Relaxed structures from a DFT study of SiH4 adsorbed on bare Ru(10-10)

They can include metastable forms and reference structures, such as a clean host or a free molecule. Learned potentials proposed many of the starting structures, and made any amorphous part.

A slab (H4Ru64Si), relaxed in r2SCAN+rVV10 with the first 32 atoms held:
69
Lattice="10.788 0 0 -5.394 8.5036 0 0 0 25" pbc="T T F"
Ru 0 1.063 5
Ru 2.697 1.063 5
Ru 5.394 1.063 5
Ru 8.091 1.063 5
Ru -2.697 5.315 5
Ru 0 5.315 5
Ru 2.697 5.315 5
Ru 5.394 5.315 5
Ru -1.349 3.189 5.779
Ru 1.349 3.189 5.779
Ru 4.045 3.189 5.779
Ru 6.743 3.189 5.779
Ru -4.045 7.441 5.779
Ru -1.349 7.441 5.779
Ru 1.349 7.441 5.779
Ru 4.045 7.441 5.779
Ru 1.349 1.063 7.336
Ru 4.045 1.063 7.336
Ru 6.743 1.063 7.336
Ru 9.44 1.063 7.336
Ru -1.349 5.315 7.336
Ru 1.349 5.315 7.336
Ru 4.045 5.315 7.336
Ru 6.743 5.315 7.336
Ru 0 3.189 8.114
Ru 2.697 3.189 8.114
Ru 5.394 3.189 8.114
Ru 8.091 3.189 8.114
Ru -2.697 7.441 8.114
Ru 0 7.441 8.114
Ru 2.697 7.441 8.114
Ru 5.394 7.441 8.114
Ru 0.007 1.076 9.692
Ru 2.696 1.065 9.717
Ru 5.395 1.065 9.713
Ru 8.082 1.074 9.692
Ru -2.7 5.306 9.702
Ru 0.001 5.312 9.702
Ru 2.699 5.316 9.701
Ru 5.394 5.312 9.702
Ru -1.349 3.178 10.443
Ru 4.046 3.19 10.443
Ru 1.362 3.189 10.477
Ru 6.73 3.184 10.481
Ru -4.044 7.436 10.473
Ru -1.361 7.431 10.464
Ru 1.345 7.439 10.482
Ru 4.054 7.438 10.463
Ru 9.439 1.035 11.971
Ru 1.363 1.059 12.011
Ru 4.046 1.075 12.014
Ru 6.724 1.069 12.011
Ru -1.353 5.288 12.004
Ru 1.366 5.329 12.002
Ru 4.049 5.318 12.01
Ru 6.73 5.331 12.007
Ru 2.697 3.19 12.72
Ru 5.391 3.197 12.727
Ru -2.696 7.444 12.677
Ru -0.002 7.416 12.702
Ru 2.673 7.421 12.723
Ru 5.41 7.445 12.699
Ru 0.027 3.24 12.781
Ru 8.078 3.231 12.793
H 1.338 8.252 13.665
H 6.771 3.218 13.966
H 1.322 3.318 13.961
Si 9.471 1.849 14.149
H 9.479 1.312 15.539

A slab (H4Ru64Si), relaxed in r2SCAN+rVV10 with the first 32 atoms held:
69
Lattice="10.788 0 0 -5.394 8.5036 0 0 0 25" pbc="T T F"
Ru 0 1.063 5
Ru 2.697 1.063 5
Ru 5.394 1.063 5
Ru 8.091 1.063 5
Ru -2.697 5.315 5
Ru 0 5.315 5
Ru 2.697 5.315 5
Ru 5.394 5.315 5
Ru -1.349 3.189 5.779
Ru 1.349 3.189 5.779
Ru 4.045 3.189 5.779
Ru 6.743 3.189 5.779
Ru -4.045 7.441 5.779
Ru -1.349 7.441 5.779
Ru 1.349 7.441 5.779
Ru 4.045 7.441 5.779
Ru 1.349 1.063 7.336
Ru 4.045 1.063 7.336
Ru 6.743 1.063 7.336
Ru 9.44 1.063 7.336
Ru -1.349 5.315 7.336
Ru 1.349 5.315 7.336
Ru 4.045 5.315 7.336
Ru 6.743 5.315 7.336
Ru 0 3.189 8.114
Ru 2.697 3.189 8.114
Ru 5.394 3.189 8.114
Ru 8.091 3.189 8.114
Ru -2.697 7.441 8.114
Ru 0 7.441 8.114
Ru 2.697 7.441 8.114
Ru 5.394 7.441 8.114
Ru 8.091 1.046 9.707
Ru 0.006 1.063 9.704
Ru 2.697 1.067 9.707
Ru 5.394 1.052 9.707
Ru -2.697 5.311 9.707
Ru 0 5.326 9.707
Ru 2.696 5.332 9.707
Ru 5.4 5.315 9.704
Ru 4.075 7.441 10.434
Ru -1.348 3.186 10.472
Ru 1.35 3.195 10.473
Ru 4.046 3.192 10.472
Ru 6.744 3.183 10.473
Ru -4.035 7.441 10.469
Ru -1.364 7.441 10.459
Ru 1.344 7.441 10.455
Ru 1.343 1.058 12.012
Ru 4.037 1.06 12.014
Ru 6.744 1.058 12.019
Ru 9.437 1.051 12.009
Ru -1.357 5.318 12.014
Ru 1.35 5.319 12.019
Ru 4.043 5.327 12.009
Ru 6.737 5.32 12.013
Ru -0.001 3.194 12.674
Ru 2.701 3.193 12.675
Ru 5.393 3.184 12.674
Ru 8.095 3.185 12.675
Ru -2.723 7.441 12.697
Ru 5.392 7.441 12.726
Ru -0.027 7.441 12.756
Ru 2.688 7.441 12.793
H 3.97 7.439 13.965
H -0.34 7.437 14.447
Si 1.365 7.432 14.771
H 6.799 0.118 15.667
H 1.403 6.236 15.658

A slab (H4Ru64Si), relaxed in rev-vdW-DF2 with the first 32 atoms held:
69
Lattice="10.8452 0 0 -5.4226 8.5487 0 0 0 25.1325" pbc="T T F"
Ru 0 1.069 5.027
Ru 2.711 1.069 5.027
Ru 5.423 1.069 5.027
Ru 8.134 1.069 5.027
Ru -2.711 5.343 5.027
Ru 0 5.343 5.027
Ru 2.711 5.343 5.027
Ru 5.423 5.343 5.027
Ru -1.356 3.206 5.81
Ru 1.356 3.206 5.81
Ru 4.066 3.206 5.81
Ru 6.779 3.206 5.81
Ru -4.066 7.48 5.81
Ru -1.356 7.48 5.81
Ru 1.356 7.48 5.81
Ru 4.066 7.48 5.81
Ru 1.356 1.069 7.375
Ru 4.066 1.069 7.375
Ru 6.779 1.069 7.375
Ru 9.49 1.069 7.375
Ru -1.356 5.343 7.375
Ru 1.356 5.343 7.375
Ru 4.066 5.343 7.375
Ru 6.779 5.343 7.375
Ru 0 3.206 8.157
Ru 2.711 3.206 8.157
Ru 5.423 3.206 8.157
Ru 8.134 3.206 8.157
Ru -2.711 7.48 8.157
Ru 0 7.48 8.157
Ru 2.711 7.48 8.157
Ru 5.423 7.48 8.157
Ru 2.713 1.071 9.748
Ru 8.134 1.07 9.749
Ru -0.007 5.344 9.724
Ru 2.711 5.338 9.747
Ru 5.428 5.341 9.723
Ru -0.001 1.07 9.753
Ru 5.421 1.07 9.75
Ru -2.712 5.345 9.756
Ru -1.365 3.206 10.512
Ru 1.339 3.213 10.525
Ru 4.083 3.212 10.526
Ru 6.787 3.202 10.515
Ru -4.066 7.486 10.521
Ru -1.363 7.487 10.516
Ru 1.348 7.475 10.533
Ru 4.081 7.472 10.518
Ru 1.356 1.065 12.072
Ru 4.062 1.063 12.071
Ru 6.787 1.076 12.073
Ru 9.486 1.061 12.068
Ru -1.36 5.344 12.064
Ru 1.293 5.338 12.062
Ru 4.132 5.349 12.062
Ru 6.781 5.338 12.067
Ru 8.14 3.208 12.749
Ru -2.716 7.471 12.748
Ru -0.025 3.204 12.787
Ru 2.712 3.229 12.826
Ru 5.439 3.207 12.788
Ru -0.012 7.478 12.786
Ru 2.705 7.474 12.793
Ru 5.44 7.501 12.762
H 1.36 2.313 13.691
H 4.064 2.31 13.694
H 1.363 8.43 13.668
Si 2.724 5.362 14.045
H 2.722 5.388 15.545

A slab (H4Ru64Si), relaxed in vdW-DF2 with the first 32 atoms held:
69
Lattice="11.1785 0 0 -5.5893 8.8114 0 0 0 25.905" pbc="T T F"
Ru 0 1.101 5.181
Ru 2.795 1.101 5.181
Ru 5.589 1.101 5.181
Ru 8.384 1.101 5.181
Ru -2.795 5.507 5.181
Ru 0 5.507 5.181
Ru 2.795 5.507 5.181
Ru 5.589 5.507 5.181
Ru -1.398 3.304 5.988
Ru 1.398 3.304 5.988
Ru 4.191 3.304 5.988
Ru 6.987 3.304 5.988
Ru -4.191 7.71 5.988
Ru -1.398 7.71 5.988
Ru 1.398 7.71 5.988
Ru 4.191 7.71 5.988
Ru 1.398 1.101 7.602
Ru 4.191 1.101 7.602
Ru 6.987 1.101 7.602
Ru 9.782 1.101 7.602
Ru -1.398 5.507 7.602
Ru 1.398 5.507 7.602
Ru 4.191 5.507 7.602
Ru 6.987 5.507 7.602
Ru 0 3.304 8.408
Ru 2.795 3.304 8.408
Ru 5.589 3.304 8.408
Ru 8.384 3.304 8.408
Ru -2.795 7.71 8.408
Ru 0 7.71 8.408
Ru 2.795 7.71 8.408
Ru 5.589 7.71 8.408
Ru 2.796 1.108 10.049
Ru 8.387 1.101 10.049
Ru -0.009 5.509 10.019
Ru 5.599 5.502 10.02
Ru -0.001 1.102 10.054
Ru 5.588 1.106 10.052
Ru -2.796 5.51 10.06
Ru 2.793 5.501 10.05
Ru -1.406 3.305 10.835
Ru 1.376 3.315 10.843
Ru 6.999 3.298 10.83
Ru -4.192 7.719 10.845
Ru -1.406 7.711 10.828
Ru 4.208 7.698 10.839
Ru 4.209 3.318 10.861
Ru 1.388 7.702 10.858
Ru 4.181 1.087 12.43
Ru 6.997 1.118 12.449
Ru 9.775 1.091 12.445
Ru -1.396 5.508 12.443
Ru 6.979 5.495 12.445
Ru 1.414 1.105 12.452
Ru 1.321 5.498 12.45
Ru 4.274 5.52 12.454
Ru 8.397 3.314 13.139
Ru -2.795 7.697 13.133
Ru -0.034 3.293 13.185
Ru 2.823 3.343 13.245
Ru 5.594 3.271 13.191
Ru -0.026 7.724 13.179
Ru 2.785 7.705 13.188
Ru 5.613 7.746 13.15
H 1.404 2.425 14.076
H 1.4 8.602 14.081
H 4.174 2.88 14.357
Si 2.795 5.548 14.435
H 2.808 5.555 15.926

A slab (H4Ru64Si), relaxed in RPBE with the first 32 atoms held:
69
Lattice="10.939 0 0 -5.4695 8.6226 0 0 0 25.35" pbc="T T F"
Ru 0 1.078 5.07
Ru 2.735 1.078 5.07
Ru 5.47 1.078 5.07
Ru 8.204 1.078 5.07
Ru -2.735 5.389 5.07
Ru 0 5.389 5.07
Ru 2.735 5.389 5.07
Ru 5.47 5.389 5.07
Ru -1.368 3.234 5.86
Ru 1.368 3.234 5.86
Ru 4.102 3.234 5.86
Ru 6.837 3.234 5.86
Ru -4.102 7.545 5.86
Ru -1.368 7.545 5.86
Ru 1.368 7.545 5.86
Ru 4.102 7.545 5.86
Ru 1.368 1.078 7.439
Ru 4.102 1.078 7.439
Ru 6.837 1.078 7.439
Ru 9.572 1.078 7.439
Ru -1.368 5.389 7.439
Ru 1.368 5.389 7.439
Ru 4.102 5.389 7.439
Ru 6.837 5.389 7.439
Ru 0 3.234 8.228
Ru 2.735 3.234 8.228
Ru 5.47 3.234 8.228
Ru 8.204 3.234 8.228
Ru -2.735 7.545 8.228
Ru 0 7.545 8.228
Ru 2.735 7.545 8.228
Ru 5.47 7.545 8.228
Ru -0.002 1.08 9.839
Ru 2.737 1.081 9.834
Ru 5.467 1.079 9.836
Ru 8.205 1.078 9.835
Ru -2.735 5.391 9.843
Ru -0.008 5.39 9.808
Ru 2.735 5.383 9.831
Ru 5.477 5.387 9.807
Ru -1.378 3.234 10.604
Ru 1.348 3.243 10.616
Ru 4.121 3.242 10.618
Ru 6.847 3.228 10.608
Ru 1.359 7.538 10.627
Ru 4.118 7.535 10.61
Ru -4.101 7.553 10.616
Ru -1.377 7.553 10.609
Ru 1.368 1.078 12.179
Ru 4.096 1.077 12.177
Ru 6.847 1.081 12.18
Ru 9.567 1.069 12.172
Ru -1.371 5.39 12.169
Ru 1.301 5.383 12.169
Ru 4.17 5.395 12.171
Ru 6.839 5.383 12.171
Ru -0.022 3.231 12.894
Ru 5.483 3.233 12.895
Ru 8.211 3.235 12.854
Ru 2.735 3.258 12.938
Ru -2.74 7.536 12.852
Ru -0.009 7.544 12.893
Ru 2.725 7.534 12.903
Ru 5.488 7.567 12.867
H 1.372 2.331 13.783
H 4.098 2.331 13.787
H 1.375 8.501 13.763
Si 2.746 5.406 14.153
H 2.746 5.434 15.657
